Relaxed point defects in KCu3Se2 (C2/m)

Each is one defect in a periodic cell, named by the atoms that it adds and removes. Nearby atoms may have rearranged, and its site needn't be the most stable one. Unless it was free, the lattice is the bulk crystal's, which may come from another functional.

One Cu vacancy (Cu35K12Se24), relaxed in r2SCAN:
71
Lattice="4.4371 -5.9923 7.7601 4.4371 5.9923 7.7601 -10.7339 17.9769 7.8152" pbc="T T T"
Se -0.411 2.018 1.798
Cu -0.345 3.958 3.244
Cu 1.447 -1.806 3.494
Cu 1.447 1.806 3.494
Cu -0.657 5.992 4.844
Cu -0.647 1.949 4.882
Se 0.898 0 5.234
Se 0.81 3.998 5.375
Se -2.76 5.992 5.966
K 2.552 -1.946 7.345
K 2.552 1.946 7.345
K 2.515 5.992 7.401
K -5.051 11.985 7.432
K -1.263 4.007 8.165
K -1.263 7.978 8.165
Se 4.048 0 9.636
Se 4.026 3.974 9.559
Se -3.555 9.982 9.636
Se -3.555 13.987 9.636
Se 0.461 2 10.195
Se 0.454 5.992 10.227
Se 0.461 9.985 10.195
Se -7.13 15.985 10.292
Cu 1.92 0 10.689
Cu 1.954 3.99 10.712
Cu 1.954 7.995 10.712
Cu -5.696 13.983 10.689
Cu 3.968 5.992 10.928
Cu 4.092 2.035 11.004
Cu -3.537 7.967 11.033
Cu -3.518 11.985 11.003
Cu -3.537 16.002 11.033
Cu -1.717 5.992 11.183
Cu 5.944 0 11.299
Cu -1.673 9.969 11.268
Cu -1.673 14 11.268
Cu -0.174 4.033 12.056
Cu -0.174 7.951 12.056
Cu -0.192 11.985 12.083
Cu -7.815 14.133 12.073
Cu 1.654 1.993 12.33
Cu 1.654 9.992 12.33
Cu -5.972 11.985 12.332
Cu 1.708 5.992 12.353
Cu -5.867 15.919 12.407
Cu 3.79 4.044 12.642
Cu -3.814 9.988 12.629
Cu -3.814 13.981 12.629
Cu -3.671 17.977 12.766
Se 5.247 1.994 13.135
Se -2.296 8.025 13.146
Se -2.333 11.985 13.138
Se -2.296 15.944 13.146
Se 1.676 3.981 13.733
Se 1.676 8.004 13.733
Se -5.85 17.977 13.673
Se -5.906 13.941 13.759
K -0.639 9.99 15.222
K -0.639 13.979 15.222
K 3.217 5.992 15.871
K -4.395 15.977 15.942
K -4.395 19.977 15.942
K -4.367 11.985 15.978
Se 0.803 11.985 17.402
Se -2.693 17.977 17.973
Se -2.693 13.976 18.053
Cu -1.259 15.979 18.45
Cu -1.262 11.985 18.732
Cu -3.378 15.829 19.833
Cu -1.43 14.042 20.167
Se -1.469 16.02 21.519
